Relaxed structures: amorphous Si54N25H21 at 2.555 g/cm³

A learned potential made each cell by melting and quenching, and DFT then relaxed it at 0 K.

A cell of the glass, at a fixed density (H25N29Si63), relaxed in r2SCAN+rVV10:
117
Lattice="11.267 0 0 0 11.267 0 0 0 11.267" pbc="T T T"
H 3.345 10.741 0.05
Si 4.143 0.702 0.114
N 5.834 0.496 0.195
Si 8.543 6.908 0.224
Si 2.443 8.44 0.194
Si 5.097 6.186 0.272
Si 10.877 6.698 0.469
N 1.236 1.767 0.63
Si 9.645 3.97 0.657
N 10.749 9.902 0.675
N 7.948 10.102 0.656
Si 1.289 5.184 0.825
N 5.454 9.145 0.788
N 9.715 1.025 1.013
Si 6.379 10.471 1.227
Si 8.475 2.167 1.36
Si 9.385 10.677 1.35
N 3.771 1.472 1.618
Si 0.915 9.494 1.561
Si 4.119 8.629 1.734
Si 4.625 2.98 1.898
Si 2.082 1.248 2.071
N 1.754 10.831 2.382
Si 4.699 6.571 2.525
Si 8.31 6.929 2.47
Si 0.025 7.594 2.611
Si 2.772 5.342 2.655
N 3.422 3.757 2.847
Si 10.628 4.262 2.845
N 7.76 1.924 2.925
N 6.333 10.815 2.932
N 9.082 10.695 3.002
H 11.008 2.846 3.112
N 9.635 7.9 3.063
Si 6.627 3.265 3.202
Si 3.057 10.015 3.259
Si 8.448 4.799 3.37
Si 7.75 0.353 3.571
Si 0.965 5.831 3.927
Si 6.489 7.214 3.851
Si 9.192 9.265 3.921
Si 2.624 2.708 4.035
H 2.505 8.935 4.109
Si 5.074 10.588 4.11
H 11.168 1.378 4.385
H 7.931 8.98 4.608
N 10.357 9.758 5.053
H 1.635 10.868 5.075
N 5.353 0.604 5.238
Si 5.76 4.254 5.246
H 10.721 7.197 5.177
N 8.072 0.292 5.258
N 10.698 1.338 5.28
Si 7.525 5.724 5.26
Si 5.563 8.628 5.351
N 4.22 5.138 5.475
Si 4.029 1.674 5.622
N 1.49 5.787 5.609
H 11.176 3.898 5.686
Si 9.756 11.252 5.676
Si 2.611 4.421 5.814
Si 10.892 8.421 5.97
Si 10.403 2.756 6.202
H 8.963 3.108 6.192
Si 6.697 0.35 6.318
Si 4.424 6.76 6.252
N 1.292 8.602 6.319
Si 1.939 10.211 6.364
Si 2.164 7.105 6.548
H 3.403 10.029 6.527
Si 5.532 2.923 7.067
H 10.758 5.898 7.125
Si 6.735 9.525 7.222
N 9.867 8.234 7.302
N 9.883 11.006 7.375
Si 2.843 1.215 7.535
N 6.628 1.636 7.456
Si 7.685 5.717 7.526
N 1.456 0.103 7.58
H 7.818 4.235 7.641
N 10.897 2.312 7.804
Si 9.763 6.638 7.938
Si 9.018 9.58 7.917
Si 11.168 0.638 8.134
Si 2.654 3.467 8.121
H 3.97 0.586 8.276
Si 5.611 6.508 8.306
H 5.8 9.643 8.374
H 8.683 2.593 8.738
H 10.334 4.654 8.678
Si 4.759 4.309 8.768
Si 2.218 7.078 8.81
Si 7.591 1.631 8.884
H 3.534 10.243 8.929
H 8.089 0.261 9.068
Si 11.035 3.447 9.085
H 0.834 7.475 9.161
N 1.448 3.517 9.393
H 10.144 6.638 9.36
H 7.97 4.621 9.496
Si 3.554 8.877 9.5
H 0.537 9.263 9.537
N 9.189 9.492 9.611
N 11.01 0.404 9.839
H 3.848 1.553 10.211
Si 10.74 10 10.217
Si 5.651 8.244 10.449
Si 7.936 8.932 10.647
N 10.458 3.036 10.654
H 0.104 7.663 10.732
Si 2.859 6.221 10.827
Si 7.732 4.88 10.938
Si 6.787 1.876 11.026
Si 5.483 3.875 10.997
Si 1.782 3.26 11.086
Si 10.937 1.463 11.191
H 3.262 3.289 11.174

A cell of the glass, at a fixed density (H24N30Si64), relaxed in r2SCAN+rVV10:
118
Lattice="11.3367 0 0 0 11.3367 0 0 0 11.3367" pbc="T T T"
H 0.563 0.537 0.006
Si 10.571 2.336 0.042
Si 9.269 0.441 0.068
N 3.535 5.158 0.142
N 2.671 10.393 0.148
N 4.058 7.958 0.322
Si 4.348 10.956 0.367
H 8.497 7.921 0.474
Si 10.503 6.034 0.677
Si 2.528 8.706 0.676
Si 5.277 1.707 0.797
Si 5.536 8.571 0.989
N 0.847 5.716 1.227
Si 9.522 8.76 1.2
H 2.237 1.974 1.284
Si 6.704 6.037 1.349
H 0.557 10.889 1.643
N 5.012 10.032 1.717
H 6.137 3.796 1.76
Si 3.942 4.691 1.774
Si 8.466 10.744 1.888
Si 3.442 2.426 2.033
Si 8.823 5.358 2.132
N 6.1 7.426 2.149
Si 8.724 2.98 2.238
N 5.736 4.66 2.165
Si 6.932 1.108 2.33
Si 11.184 2.679 2.33
N 2.025 8.263 2.345
H 3.61 5.927 2.456
Si 1.068 6.774 2.62
Si 0.469 0.43 2.833
Si 10.25 7.622 3.14
Si 5.134 10.373 3.401
N 9.112 6.357 3.543
N 6.079 0.442 3.734
N 3.381 1.812 3.676
Si 9.728 11.272 3.708
Si 5.661 7.543 3.811
N 1.712 5.757 3.899
Si 2.78 8.695 3.921
N 3.466 10.296 3.914
Si 1.106 4.064 4.041
Si 2.447 0.374 4.09
Si 5.879 4.604 4.094
N 3.976 7.433 4.147
N 6.014 9.151 4.245
H 6.988 9.42 4.361
N 4.202 4.526 4.478
N 6.458 6.169 4.519
Si 9.426 2.081 4.688
Si 3.255 5.971 4.718
Si 3.143 3.143 4.764
Si 9.833 9.219 4.813
Si 8.159 6.225 4.959
Si 7.32 3.011 5.208
N 1.734 8.527 5.301
Si 6.377 0.934 5.369
H 8.451 4.877 5.481
Si 10.812 3.694 5.613
Si 0.433 9.593 5.919
Si 1.563 0.22 6.249
H 0.356 6.586 6.2
N 3.459 2.575 6.34
Si 8.494 8.024 6.347
N 7.492 0.064 6.438
N 2.99 6.197 6.439
H 7.109 8.575 6.391
Si 9.149 0.655 6.458
Si 1.639 7.263 6.488
H 10.006 10.782 6.597
Si 4.583 1.281 6.721
H 4.89 8.764 6.712
Si 0.234 2.002 6.98
H 5.437 6.737 7.255
H 8.878 4.593 7.445
Si 7.918 3.449 7.477
H 11.174 5.37 7.59
Si 4.196 6.09 7.712
H 5.407 1.863 7.843
H 2.072 4.188 7.824
Si 3.289 11.061 7.768
Si 3.28 3.36 7.88
Si 5.067 9.555 7.952
Si 7.103 10.747 8.029
N 4.622 4.451 8.074
N 1.566 7.95 8.075
Si 0.239 9.04 8.233
Si 9.453 1.835 8.431
Si 8.736 8.18 8.684
N 8.528 9.93 8.719
Si 6.193 4.253 8.816
H 6.868 0.555 8.949
Si 11.196 4.883 8.984
H 5.044 8.694 9.143
Si 0.189 2.614 9.218
N 3.681 6.752 9.246
N 10.41 8.083 9.219
Si 2.88 1.443 9.299
N 0.252 10.476 9.273
Si 9.824 10.959 9.401
Si 2.003 7.117 9.473
Si 7.264 6.33 9.614
N 1.236 5.604 9.796
H 4.109 1.314 10.145
Si 9.256 5.225 10.206
Si 6.467 2.559 10.341
Si 1.485 11.22 10.407
H 5.112 10.48 10.522
H 7.902 0.738 10.829
Si 4.399 6.509 10.798
N 1.414 8.083 10.829
Si 10.983 8.051 10.881
N 6.142 6.324 11.041
Si 8.459 3.337 11.19
H 1.566 3.52 11.305
Si 1.805 4.969 11.303
H 6.562 8.891 11.321

A cell of the glass, at a fixed density (H25N29Si63), relaxed in r2SCAN+rVV10:
117
Lattice="11.267 0 0 0 11.267 0 0 0 11.267" pbc="T T T"
Si 3.352 2.524 0.008
Si 0.252 9.361 0.024
Si 7.768 1.934 0.12
Si 3.317 7.333 0.123
N 3.665 9.012 0.064
Si 5.299 9.625 0.09
Si 2.421 10.234 0.098
N 3.173 4.216 0.163
H 5.707 4.066 0.469
N 4.755 6.455 0.545
Si 6.408 6.888 0.665
H 5.29 10.942 0.778
H 7.84 4.68 0.851
H 10.472 5.272 0.881
N 6.373 8.587 0.933
Si 4.546 4.836 0.968
H 2.348 7.048 1.188
N 8.63 10.156 1.29
H 4.818 1.677 1.644
N 3.818 1.942 1.643
Si 7.825 3.497 1.728
Si 0.237 4.371 1.809
Si 10.279 10.206 1.802
H 0.519 7.395 1.937
Si 2.878 0.343 2.075
Si 7.481 9.207 2.105
H 6.209 0.934 2.248
H 2.66 8.89 2.413
H 6.6 3.517 2.537
Si 10.39 1.171 2.557
N 4.436 4.471 2.643
Si 7.383 6.4 2.74
H 2.054 3.386 2.788
N 8.342 7.87 2.781
Si 9.784 3.359 2.88
H 8.316 5.273 2.957
Si 0.699 6.352 2.991
Si 3.494 3.124 3.052
N 4.043 10.93 3.139
H 4.258 5.275 3.27
N 10.597 9.392 3.268
Si 5.708 0.132 3.401
N 6.554 9.904 3.369
Si 1.145 0.897 3.525
Si 3.474 9.288 3.601
Si 9.728 8.025 3.806
N 10.464 6.454 3.87
Si 5.537 8.823 4.336
H 8.288 10.762 4.268
Si 8.992 0.779 4.397
Si 2.51 6.449 4.386
H 6.975 3.548 4.476
Si 0.379 10.155 4.464
N 3.588 2.454 4.591
N 9.666 3.81 4.551
Si 6.275 6.716 4.727
N 5.954 1.161 4.786
Si 7.325 2.234 5.062
H 9.933 3.114 5.243
Si 9.826 5.431 5.155
Si 1.918 2.252 5.258
Si 1.947 8.627 5.252
N 9.409 8.334 5.465
Si 4.573 1.576 5.707
Si 1.614 4.57 5.664
Si 8.28 7.011 5.882
Si 10.387 0.189 6.105
N 3.891 0.087 6.228
Si 4.944 9.948 6.28
H 11.134 1.418 6.552
Si 5.326 5.686 6.572
Si 2.275 0.441 6.815
N 7.381 2.617 6.76
Si 10.494 8.692 6.831
Si 11.063 4.948 7.016
N 4.745 2.542 7.185
Si 3.127 5.158 7.224
Si 6.149 3.663 7.377
Si 1.446 9.525 7.371
Si 6.979 10.279 7.429
H 10.513 3.705 7.616
Si 7.326 7.933 7.706
N 5.719 6.984 7.84
Si 7.234 1.266 7.92
Si 4.398 8.336 7.88
Si 9.4 10.346 7.916
Si 0.117 6.982 8.022
H 7.99 5.653 8.172
Si 2.463 7.193 8.291
N 2.39 1.258 8.369
H 8.599 1.111 8.494
Si 3.606 2.485 8.5
N 3.092 4.126 8.657
H 5.674 6.548 8.774
H 10.019 2.195 8.916
H 4.363 11.002 9.037
N 6.47 3.922 9.108
Si 5.432 9.967 9.125
Si 7.706 5.064 9.506
Si 1.645 0.584 9.791
Si 6.179 2.301 9.775
Si 8.274 7.775 9.798
Si 10.664 10.952 9.816
N 4.449 2.114 10.028
N 9.251 4.467 10.01
Si 2.415 4.911 10.029
N 2.691 6.606 9.957
Si 10.569 7.598 10.106
Si 9.614 2.757 10.23
N 0.751 4.499 10.191
H 7.583 10.668 10.165
Si 10.602 5.405 10.5
N 7.306 6.452 10.502
H 7.919 8.982 10.519
N 1.774 1.941 10.939
Si 8.605 11.146 11.13
Si 0.487 3.055 11.195

A cell of the glass, at a fixed density (H25N29Si63), relaxed in r2SCAN+rVV10:
117
Lattice="11.267 0 0 0 11.267 0 0 0 11.267" pbc="T T T"
N 9.673 2.055 0.202
N 0.414 5.959 0.319
Si 5.257 8.196 0.258
N 4.869 1.039 0.409
Si 6.054 11.017 0.397
H 3.377 4.694 0.495
H 2.201 0.641 0.551
Si 4.8 4.421 0.846
H 6.58 7.794 0.77
Si 8.878 0.71 0.946
N 1.011 3.283 0.993
H 2.516 6.619 1.107
N 11.066 8.167 1.169
Si 10.701 2.651 1.454
H 8.549 8.844 1.486
Si 4.828 2.292 1.633
N 4.164 8.587 1.557
H 9.44 6.35 1.728
N 10.075 10.899 1.692
Si 10.894 6.526 1.752
Si 8.279 4.484 1.89
Si 9.905 9.194 1.946
H 1.286 9.772 1.987
N 6.103 10.469 2.024
Si 3.31 7.236 2.181
N 9.903 3.929 2.315
N 7.988 1.21 2.357
Si 2.08 3.32 2.384
H 2.728 4.647 2.46
H 1.174 0.507 2.597
N 3.308 2.101 2.552
Si 6.981 2.632 2.609
Si 10.993 0.754 2.681
Si 5.012 5.816 2.812
Si 4.793 9.64 2.751
Si 7.301 6.264 3.073
Si 7.337 11.044 3.098
N 0.219 5.925 3.255
Si 1.914 9.548 3.284
N 3.379 10.465 3.334
N 2.249 7.851 3.43
H 8.357 10.049 3.382
N 9.966 8.592 3.598
Si 10.894 4.348 3.654
Si 3.383 0.847 3.766
N 0.991 3.282 3.755
H 5.405 8.9 3.879
H 10.509 0.854 4.071
H 5.151 2.071 4.168
Si 8.712 7.537 4.316
N 4.902 1.122 4.431
Si 1.28 6.744 4.362
N 0.886 10.046 4.596
Si 6.732 3.353 4.937
Si 6.319 0.309 4.986
N 2.186 1.118 4.956
Si 10.832 9.065 5.007
N 10.047 4.232 5.131
Si 1.754 2.728 5.211
Si 4.688 6.408 5.189
Si 6.817 5.611 5.303
N 3.173 3.675 5.435
Si 2.746 5.365 5.611
N 0.317 7.59 5.561
Si 9.394 5.715 5.799
Si 1.61 11.025 5.812
N 9.721 9.834 6.144
Si 4.713 3.273 6.189
N 9.425 1.539 6.331
Si 7.671 1.753 6.302
Si 8.185 8.87 6.258
H 2.785 10.321 6.326
Si 10.292 3.072 6.405
Si 4.376 8.335 6.498
N 0.72 2.838 6.562
Si 6.096 9.982 6.555
Si 10.067 0.052 7.023
Si 11.08 6.73 7.023
N 0.547 0.215 7.102
H 3.653 0.432 7.083
H 1.264 9.01 7.286
Si 7.838 5.235 7.397
Si 1.828 5.817 7.628
Si 4.407 1.562 7.661
H 9.905 3.747 7.651
Si 2.362 8.117 7.723
Si 0.955 1.75 7.913
Si 5.637 4.66 7.908
Si 6.48 0.621 7.961
Si 5.317 6.967 8.131
Si 7.573 7.432 8.072
H 4.162 10.201 8.419
N 9.509 11.131 8.661
H 11.057 1.971 8.816
Si 10.531 7.818 9.028
Si 2.901 2.4 9.175
H 7.657 9.506 9.332
Si 7.939 10.955 9.435
Si 2.696 4.786 9.527
Si 10.566 10.056 9.535
H 0.649 10.641 9.776
Si 3.906 10.102 9.872
Si 9.255 2.929 9.988
Si 2.508 8.32 10.02
H 11.054 3.854 10.086
Si 4.124 6.696 10.087
Si 8.584 7.126 10.063
H 6.454 2.641 10.223
Si 6.199 4.132 10.196
N 5.407 9.737 10.695
H 9.898 9.972 10.842
Si 3.318 0.833 10.861
Si 8.286 4.955 10.854
Si 0.513 7.593 10.948
Si 0.917 4.46 10.988
N 7.697 0.08 11.127
H 8.353 8.148 11.098

A cell of the glass, at a fixed density (H24N30Si64), relaxed in r2SCAN+rVV10:
118
Lattice="11.3367 0 0 0 11.3367 0 0 0 11.3367" pbc="T T T"
N 8.467 10.015 0.175
N 5.857 11.135 0.159
N 10.51 6.195 0.434
Si 0.237 7.533 0.36
N 6.206 8.257 0.543
N 1.609 2.874 0.556
Si 7.24 6.864 0.586
N 10.886 9.1 0.625
N 4.165 3.869 0.719
Si 4.51 7.966 0.734
N 0.42 0.366 0.752
N 7.16 2.347 0.939
Si 7.82 3.951 0.899
N 6.649 5.246 0.898
H 3.516 0.586 0.967
H 8.738 10.272 1.127
H 10.405 2.655 1.183
H 1.367 7.241 1.244
Si 4.594 10.969 1.348
Si 0.362 1.971 1.373
H 10.43 5.779 1.358
N 3.929 9.388 1.512
Si 5.11 4.968 1.623
H 8.293 7.146 1.594
Si 0.422 10.206 1.622
Si 2.844 3.33 1.687
N 4.473 6.593 1.814
Si 2.445 9.286 2.432
Si 7.333 1.661 2.548
H 0.695 1.977 2.816
H 0.327 4.731 2.778
Si 9.268 0.418 2.927
Si 1.809 4.932 2.996
H 11.2 10.529 2.952
Si 8.615 4.551 3.056
H 10.429 7.003 3.105
Si 5.487 0.565 3.284
Si 2.111 7.214 3.404
H 8.769 8.299 3.374
Si 3.51 1.817 3.491
Si 5.004 6.493 3.549
N 6.509 7.372 3.636
Si 4.905 4.167 3.766
Si 6.225 9.08 3.824
Si 8.115 6.754 3.875
Si 8.422 9.847 3.902
Si 11.332 7.65 4.101
Si 2.624 10.915 4.1
Si 6.974 3.335 4.236
H 10.922 9.081 4.21
Si 9.869 3.646 4.781
Si 10.238 1.298 4.871
Si 4.308 9.487 5.028
Si 2.28 4.217 5.144
Si 3.583 7.305 5.142
Si 6.562 1.212 5.317
Si 1.028 0.289 5.699
Si 2.721 2.036 5.706
H 1.899 8.762 5.735
Si 0.227 4.521 6.04
Si 10.931 6.723 6.137
Si 8.649 6.811 6.168
Si 8.422 9.246 6.183
Si 8.116 4.341 6.365
Si 8.592 0.817 6.463
Si 3.666 5.402 6.478
Si 6.067 8.988 6.51
Si 4.769 1.564 6.742
H 4.615 0.117 7.061
Si 5.851 4.818 7.107
Si 1.481 8.904 7.126
N 0.694 10.494 7.063
N 9.079 10.569 7.148
N 0.246 7.732 7.396
N 11.315 3.681 7.539
H 0.259 2.702 7.565
H 10.611 1.104 7.769
Si 6.054 7.036 7.842
H 2.903 0.029 7.856
Si 10.588 10.969 7.937
Si 8.224 2.587 7.951
H 6.567 0.254 8.295
Si 5.959 2.757 8.33
N 2.743 8.542 8.264
Si 6.003 10.23 8.418
Si 2.654 5.305 8.599
Si 0.421 4.635 8.901
Si 3.87 7.268 8.917
Si 10.97 7.447 8.945
H 4.645 10.307 9
N 10.462 5.791 9.133
Si 7.889 7.865 9.184
Si 2.823 0.383 9.266
N 9.579 8.4 9.344
N 3.077 3.812 9.507
N 6.971 9.314 9.508
N 1.456 1.441 9.587
H 10.769 2.765 9.744
N 10.672 10.79 9.659
H 4.045 0.959 9.806
Si 2.274 8.777 9.918
H 7.49 0.905 10.025
N 5.595 2.558 10.037
Si 9.329 2.662 10.003
H 5.182 5.136 10.059
N 0.853 7.794 10.106
Si 1.636 3.071 10.165
N 2.094 10.433 10.208
Si 0.715 0.126 10.428
Si 4.525 3.851 10.404
N 8.017 6.661 10.417
Si 9.444 5.668 10.521
N 3.672 7.941 10.557
Si 9.851 9.591 10.604
H 9.24 1.494 10.891
N 8.873 4.091 10.884
Si 6.491 1.396 10.973
Si 6.84 9.729 11.155

A cell of the glass, at a fixed density (H25N29Si63), relaxed in r2SCAN+rVV10:
117
Lattice="11.267 0 0 0 11.267 0 0 0 11.267" pbc="T T T"
Si 10.874 4.064 0.073
Si 8.916 2.762 0.346
Si 5.273 3.107 0.284
Si 3.132 11.123 0.273
Si 7.756 5.995 0.399
Si 5.259 0.762 0.593
Si 10.044 6.19 0.61
Si 10.821 0.194 0.728
Si 1.772 3.516 0.819
N 11.253 9.768 0.808
Si 4.749 5.247 1.144
Si 2.52 7.82 1.39
H 2.884 10.46 1.571
H 7.764 0.53 1.834
Si 5.977 8.678 1.844
H 5.585 0.148 1.892
H 8.909 9.249 1.862
Si 2.642 5.618 1.976
H 4.09 1.549 2.211
Si 6.38 6.429 2.184
Si 0.718 8.964 2.183
N 10.338 0.878 2.273
Si 8.713 1.524 2.382
Si 2.82 2.25 2.487
H 0.013 3.861 2.675
H 5.698 3.394 2.839
Si 10.476 6.509 2.92
Si 3.951 8.788 2.935
Si 7.902 9.308 2.947
H 6.09 1.053 3.134
H 0.484 5.741 3.08
N 10.782 8.148 3.13
N 1.838 1.033 3.19
Si 0.208 1.529 3.375
N 0.358 3.26 3.41
H 7.839 10.666 3.462
N 1.123 9.862 3.625
N 3.213 3.371 3.721
N 6.623 6.147 3.869
N 3.942 10.305 3.901
Si 3.218 6.784 3.971
N 8.317 1.803 4.092
Si 4.874 3.628 4.052
Si 2.341 10.943 4.133
N 9.449 5.853 4.171
H 9.847 10.34 4.259
Si 6.646 1.342 4.44
Si 1.67 3.838 4.419
N 8.265 8.363 4.364
Si 10.907 9.335 4.406
Si 8.021 6.695 4.689
H 5.863 8.788 4.687
Si 5.165 5.73 4.786
N 10.955 1.201 4.974
N 5.623 2.518 5.146
Si 5.185 10.021 5.119
Si 1.303 5.977 5.199
H 8.103 8.929 5.195
Si 9.449 1.94 5.424
N 6.468 11.198 5.443
Si 10.272 5.174 5.564
N 2.189 0.104 5.806
N 1.618 2.922 5.878
N 9.721 3.554 6.041
Si 0.973 1.343 6.102
N 7.757 6.439 6.374
Si 4.807 2.522 6.634
H 10.606 7.358 6.634
Si 0.009 8.704 6.603
N 4.333 9.539 6.56
N 8.844 0.98 6.747
H 8.221 9.755 6.67
Si 2.879 3.675 6.836
H 1.468 8.591 6.849
Si 7.566 11.069 6.773
Si 6.091 6.145 6.867
H 3.609 6.898 6.995
Si 3.345 10.889 7.017
N 4.423 0.941 7.231
Si 2.506 5.913 7.162
Si 9.04 6.107 7.519
Si 5.265 8.32 7.454
H 6.632 8.887 7.492
N 0.286 1.067 7.658
Si 9.49 3.88 7.776
N 5.829 2.846 8.016
Si 9.939 0.691 8.118
H 8.62 2.84 8.362
N 6.832 11.247 8.363
Si 5.579 1.164 8.495
Si 10.246 9.728 8.464
N 2.477 10.644 8.489
H 0.261 7.271 8.561
Si 6.15 4.453 8.653
Si 2.223 2.901 8.806
Si 1.492 0.783 8.9
Si 1.134 6.148 8.966
N 8.67 9.138 8.957
Si 0.168 4.044 9.083
Si 8.821 7.528 9.525
Si 4.46 8.001 9.571
Si 7.601 10.351 9.695
H 4.861 1.044 9.762
Si 2.834 9.611 9.83
H 1.402 8.827 10.047
Si 4.609 5.699 10.09
H 1.693 6.513 10.296
Si 9.179 0.759 10.409
Si 3.364 3.815 10.454
N 7.427 7.29 10.513
Si 11.096 8.978 10.553
Si 7.232 4.012 10.665
N 10.205 7.517 10.683
Si 6.34 8.662 10.806
H 6.368 0.24 11.001
Si 1.341 1.283 11.128
H 2.814 8.225 11.251
